Relaxed structures from a DFT study of the aqueous cleavage of the Zn-O bond of Zn(OH)(H2O)2-OZn(OH)(H2O)2 (a cluster model of an oxide of In, Ga, Zn or Sn, such as IGZO or ITO) by HF with H3O⁺; 3 further explicit waters, its parts already together

They can include metastable forms and fragments. Learned potentials proposed many of the starting structures.

The reactants' complex (1 F, 20 H, 11 O and 2 Zn atoms, charge +1, singlet), relaxed in B3LYP-D4 in a continuum of water:
34
pbc="F F F"
O 0.108 -2.023 0.817
Zn -0.587 -0.273 1.533
O -2.56 -0.143 1.329
O 0.124 -0.279 3.426
O 0.228 1.254 0.65
Zn 0.659 1.024 -1.267
O 2.395 0.264 -1.55
O -0.96 0.069 -2.022
O 0.256 2.843 -2.132
F -3.037 0.966 -0.834
O 2.655 -1.417 0.403
O -0.99 -2.643 -1.594
O 2.688 -0.227 2.874
O -2.176 3.396 -1.273
H -0.298 -2.3 -0.042
H -2.813 0.31 0.44
H -3.038 -0.987 1.366
H 1.129 -0.301 3.34
H -0.126 -1.053 3.957
H 2.487 -0.125 -2.431
H -0.961 -0.911 -1.913
H -1.807 0.399 -1.592
H 0.865 3.552 -1.869
H -0.663 3.135 -1.841
H 1.087 -1.912 0.637
H 0.992 1.578 1.15
H 2.614 -0.79 -0.402
H 3.324 -2.088 0.203
H -0.459 -3.201 -2.185
H -1.874 -3.044 -1.587
H 2.755 -0.666 1.988
H 3.305 -0.705 3.448
H -2.76 3.802 -1.931
H -2.563 2.495 -1.095

The products' complex (1 F, 20 H, 11 O and 2 Zn atoms, charge +1, singlet), relaxed in B3LYP-D4 in a continuum of water:
34
pbc="F F F"
O 1.379 0.904 -3.014
Zn 0.887 -0.477 -1.643
O -1.092 -0.576 -1.635
O 1.56 -2.355 -1.836
O 1.866 0.119 -0.022
Zn -1.002 -0.58 1.81
O 0.846 -1.176 1.932
O -1.852 -0.741 3.705
O -2.042 -1.55 0.494
F -1.189 1.34 1.416
O -2.048 1.89 -1.032
O 1.241 -3.39 0.531
O 0.294 3.037 -1.976
O 1.02 2.582 0.671
H 0.971 1.781 -2.701
H -1.478 -1.058 -0.793
H -1.496 0.326 -1.582
H 1.088 -2.896 -2.49
H 1.463 -2.829 -0.942
H 1.26 -1.062 2.8
H -1.325 -0.359 4.427
H -2.736 -0.346 3.794
H -1.887 -2.503 0.575
H 1.541 -0.397 0.803
H -1.84 1.742 -0.074
H -2.986 2.13 -1.078
H 1.689 1.07 0.2
H 1.038 0.739 -3.908
H 2.017 -3.86 0.871
H 1.118 -2.596 1.135
H 0.691 3.044 -1.076
H -0.627 2.743 -1.79
H 1.443 3.099 1.372
H 0.188 2.205 1.057

An intermediate (1 F, 20 H, 11 O and 2 Zn atoms, charge +1, singlet), relaxed in B3LYP-D4 in a continuum of water:
34
pbc="F F F"
O 1.583 2.119 -1.623
Zn 0.819 1.339 0.055
O 1.651 1.972 1.761
O -1.12 1.87 0.176
O 0.784 -0.606 -0.224
Zn -0.977 -1.264 -0.93
O -1.83 0.3 -1.721
O -2.003 -1.762 0.771
O 1.144 -1.872 2.142
F -0.644 -2.774 -2.065
O 1.072 -1.646 -3.753
O -1.916 0.417 2.337
O 0.545 0.34 3.499
O 0.14 0.959 -3.424
H 1.512 3.084 -1.708
H 2.067 -2.162 2.194
H 1.313 1.411 2.525
H -1.505 1.473 0.998
H -1.553 1.35 -0.589
H -2.747 0.166 -1.998
H -1.623 -2.515 1.253
H -2.008 -0.998 1.415
H 0.83 -0.543 3.128
H -1.1 0.412 2.899
H 1.504 -0.886 -0.811
H 0.433 -2.148 -3.186
H 0.961 -2.009 -4.645
H -0.67 0.759 -2.876
H 1.053 -1.442 1.248
H -2.657 0.619 2.928
H 0.74 0.329 4.448
H 2.621 1.932 1.791
H 0.52 0.066 -3.61
H 1.059 1.71 -2.402
